Relaxed structures from a DFT study of the aqueous cleavage of the Si-N bond of Si(NHSiH3)2(OH)-NHSiH3 (a cluster model of silicon nitride) by OH⁻; 3 further explicit waters

They can include metastable forms and fragments. Learned potentials proposed many of the starting structures.

The reactants' complex (20 H, 3 N, 5 O and 4 Si atoms, charge -1, singlet), relaxed in B3LYP-D4 in a continuum of water:
32
pbc="F F F"
O -1.575 -0.276 -0.072
Si 0.026 -0.313 -0.147
N 0.629 -1.211 -1.502
Si 1.847 -2.429 -1.449
N 0.721 1.273 -0.267
Si 1.912 1.784 -1.4
N 0.755 -1.035 1.253
Si 2.006 -0.342 2.213
O -2.367 2.947 1.535
O -2.877 -2.326 -1.122
O -2.665 1.909 -1.071
O -2.443 0.253 2.367
H -2.377 2.062 1.963
H 0.174 -1.071 -2.404
H 2.13 -2.852 -2.846
H 1.443 -3.641 -0.684
H 3.112 -1.941 -0.842
H 0.304 2.007 0.306
H 3.128 0.934 -1.359
H 2.301 3.179 -1.063
H 1.434 1.781 -2.811
H 0.344 -1.898 1.609
H 1.6 0.907 2.913
H 2.386 -1.336 3.252
H 3.216 -0.014 1.416
H -2.471 2.724 0.584
H -2.213 -2.827 -1.619
H -2.366 -1.556 -0.728
H -2.237 1.059 -0.738
H -2.031 2.271 -1.708
H -1.738 -0.023 2.971
H -2.109 0.002 1.45

The products' complex (20 H, 3 N, 5 O and 4 Si atoms, charge -1, singlet), relaxed in B3LYP-D4 in a continuum of water:
32
pbc="F F F"
O -0.023 1.932 -0.738
Si -0.778 0.521 -0.302
N -2.445 0.777 -0.702
Si -3.801 0.32 0.255
N -0.744 0.289 1.417
Si -0.224 -1.111 2.272
N 2.755 1.666 -0.471
Si 3.2 2.102 1.151
O -0.104 -0.765 -0.983
O 2.441 -1.369 -0.744
O 0.094 -0.704 -3.63
O -1.497 -3.006 -1.098
H 0.971 1.894 -0.682
H -2.655 1.164 -1.622
H -3.955 1.142 1.487
H -3.738 -1.098 0.7
H -5.028 0.498 -0.566
H -1.015 1.083 1.997
H -0.98 -2.328 1.872
H 1.218 -1.426 2.077
H -0.446 -0.877 3.723
H 3.215 2.184 -1.222
H 2.916 3.547 1.338
H 4.632 1.87 1.49
H 2.37 1.298 2.078
H 2.803 0.66 -0.681
H 2.578 -1.638 0.176
H 1.459 -1.147 -0.801
H -0.521 -1.38 -3.948
H 0.004 -0.728 -2.631
H -1.726 -3.218 -0.182
H -0.976 -2.149 -1.03

An intermediate (20 H, 3 N, 5 O and 4 Si atoms, charge -1, singlet), relaxed in B3LYP-D4 in a continuum of water:
32
pbc="F F F"
O -1.815 -0.635 0.014
Si -0.019 -0.292 0.155
N 0.223 -0.815 -1.535
Si 1.7 -1.492 -2.126
N 0.155 -1.464 1.451
Si 1.559 -1.839 2.363
N -0.435 1.382 0.483
Si 0.591 2.603 1.111
O 1.73 0.05 0.322
O -2.91 0.902 -1.985
O -3.173 -0.065 2.273
O -0.28 1.586 -2.99
H -2.005 -1.559 -0.199
H -0.604 -1.211 -1.982
H 2.294 -2.55 -1.266
H 2.747 -0.461 -2.354
H 1.405 -2.117 -3.446
H -0.697 -1.926 1.761
H 1.156 -2.866 3.37
H 2.132 -0.702 3.135
H 2.675 -2.434 1.581
H -1.421 1.628 0.434
H 1.706 2.98 0.197
H -0.236 3.827 1.314
H 1.216 2.279 2.424
H 2.105 0.68 -0.307
H -2.661 -0.274 1.444
H -2.097 1.243 -2.41
H -2.561 0.333 -1.254
H -2.492 0.083 2.945
H -0.014 0.787 -2.462
H 0.024 2.338 -2.459

An intermediate (20 H, 3 N, 5 O and 4 Si atoms, charge -1, singlet), relaxed in B3LYP-D4 in a continuum of water:
32
pbc="F F F"
O 0.366 0.266 -2.456
Si -0.116 0.045 -0.801
N 0.97 -1.306 -0.546
Si 1.707 -2.15 -1.867
N -1.765 -0.252 -1.277
Si -2.4 0.015 -2.858
N -0.777 -0.261 1.223
Si -2.147 0.72 1.798
O 0.385 1.568 -0.348
O 1.429 0.19 2.95
O 0.675 2.49 2.224
O 3.225 -0.15 1.062
H 1.027 0.958 -2.586
H 0.877 -1.862 0.302
H 0.763 -2.617 -2.915
H 2.783 -1.371 -2.529
H 2.341 -3.365 -1.282
H -2.412 -0.706 -0.636
H -2.226 1.411 -3.335
H -1.877 -0.891 -3.915
H -3.867 -0.24 -2.768
H 0.043 -0.154 1.871
H -2.158 2.034 1.127
H -3.388 -0.021 1.476
H -2.05 0.904 3.265
H 0.449 1.857 0.593
H 1.484 -0.034 3.889
H -1.031 -1.253 1.289
H 1.031 1.6 2.62
H 1.439 3.084 2.186
H 2.6 -0.475 0.383
H 2.621 -0.035 1.86
